Relaxed surfaces of AcOF (F-43m)

Miller indices refer to the conventional cell with roughly a = 5.9 Å. A slab's termination, or an adsorbate's site, needn't be the most stable one. Unless it was free, the lattice is the bulk crystal's, which may come from another functional.

A (110) slab (7 Ac, 7 F and 7 O atoms), relaxed in r2SCAN:
21
Lattice="4.2099 0 0 0 5.9537 0 0 0 28.4297" pbc="T T F"
F 2.105 4.381 7.713
Ac 0 0.002 8.065
O 2.105 1.218 8.229
Ac 2.105 2.992 9.931
O 0 4.527 9.964
F 0 1.548 10.053
Ac 0 0.053 12.134
O 2.105 1.528 12.128
F 2.105 4.502 12.082
F 0 1.545 14.215
Ac 2.105 3.028 14.215
O 0 4.526 14.215
Ac 0 0.053 16.296
O 2.105 1.528 16.301
F 2.105 4.502 16.347
F 0 1.548 18.377
Ac 2.105 2.992 18.498
O 0 4.527 18.466
O 2.105 1.218 20.2
Ac 0 0.002 20.364
F 2.105 4.381 20.717

A (331) slab (10 Ac, 10 F and 10 O atoms), relaxed in r2SCAN with the first 12 atoms held:
30
Lattice="4.2099 0 0 2.1049 9.1753 0 0 0 28.7758" pbc="T T F"
O 2.105 2.415 11.998
Ac 4.21 0.966 12.339
F 4.21 8.692 12.681
O 4.21 5.795 13.363
Ac 2.105 4.346 13.705
F 4.21 2.897 14.046
O 0 0 14.729
Ac 4.21 7.727 15.071
F 2.105 6.278 15.412
O 2.105 3.38 16.095
Ac 4.21 1.932 16.437
F 2.105 0.483 16.778
O 2.105 1.367 8.192
Ac 4.21 0.103 8.369
F 4.21 7.688 8.409
Ac 2.105 3.401 9.631
O 4.21 4.686 9.558
F 4.21 1.897 10.029
O 2.105 8.262 10.564
Ac 4.21 6.721 10.821
F 2.105 5.388 11.391
O 4.21 6.756 17.572
Ac 2.105 5.275 17.841
F 4.21 3.84 18.148
O 4.21 0.929 18.827
Ac 4.21 8.64 19.105
F 2.105 7.292 19.683
O 2.105 3.869 19.983
Ac 4.21 2.747 20.386
F 2.105 1.144 21.07

A (111) slab (5 Ac, 5 F and 5 O atoms), relaxed in r2SCAN with the first 7 atoms held:
15
Lattice="4.2099 0 0 -2.1049 3.6459 0 0 0 31.2681" pbc="T T F"
Ac 0 2.431 12.197
F 2.105 1.215 13.056
O 0 2.431 14.775
Ac 2.105 1.215 15.634
F 0 0 16.493
O 2.105 1.215 18.212
Ac 0 0 19.071
O 2.105 1.215 8.216
Ac 0 0 8.778
F 0 2.431 9.724
O 0 0 11.421
F 0 2.431 20.052
O 0 0 21.739
Ac 0 2.431 22.524
F 2.105 1.215 23.49

A (211) slab (20 Ac, 20 F and 20 O atoms), relaxed in r2SCAN with the first 18 atoms held:
60
Lattice="8.4198 0 0 4.2099 10.3121 0 0 0 27.9529" pbc="T T F"
F 4.21 0.859 12.761
F 8.42 0.859 12.761
Ac 4.21 3.437 12.761
Ac 8.42 3.437 12.761
O 4.21 6.015 12.761
O 8.42 6.015 12.761
F 2.105 4.297 13.976
F 6.315 4.297 13.976
Ac 6.315 6.875 13.976
Ac 10.525 6.875 13.976
O 6.315 9.453 13.976
O 10.525 9.453 13.976
Ac 0 0 15.192
Ac 4.21 0 15.192
O 4.21 2.578 15.192
O 8.42 2.578 15.192
F 4.21 7.734 15.192
F 8.42 7.734 15.192
F 4.21 7.994 7.854
Ac 8.42 0.078 8.161
O 8.42 2.498 8.187
F 2.198 0.806 8.947
F 6.222 0.806 8.947
Ac 1.974 3.442 9.233
Ac 6.446 3.442 9.233
O 6.358 5.799 9.404
O 10.481 5.799 9.404
F 4.21 4.072 10.153
Ac 4.21 6.798 10.164
O 4.21 9.562 10.289
F 8.42 4.235 10.407
Ac 8.42 6.87 10.392
O 8.42 9.269 10.708
O 2.091 2.596 11.502
O 6.329 2.596 11.502
F 6.199 7.729 11.545
F 10.64 7.729 11.545
Ac 6.375 10.259 11.535
Ac 10.464 10.259 11.535
F 2.09 0.798 16.399
F 6.33 0.798 16.399
Ac 2.074 3.45 16.443
Ac 6.346 3.45 16.443
O 6.367 6.041 16.432
O 10.473 6.041 16.432
F 4.21 4.293 17.477
Ac 8.42 6.836 17.555
O 8.42 9.506 17.583
F 8.42 4.346 17.714
Ac 4.21 6.848 17.847
O 4.21 9.608 17.841
Ac 2.22 0.011 18.747
Ac 6.2 0.011 18.747
O 2.418 2.378 18.696
O 6.001 2.378 18.696
F 6.455 7.788 18.933
F 10.385 7.788 18.933
O 4.21 5.612 19.782
Ac 4.21 3.377 19.87
F 4.21 0.553 20.323
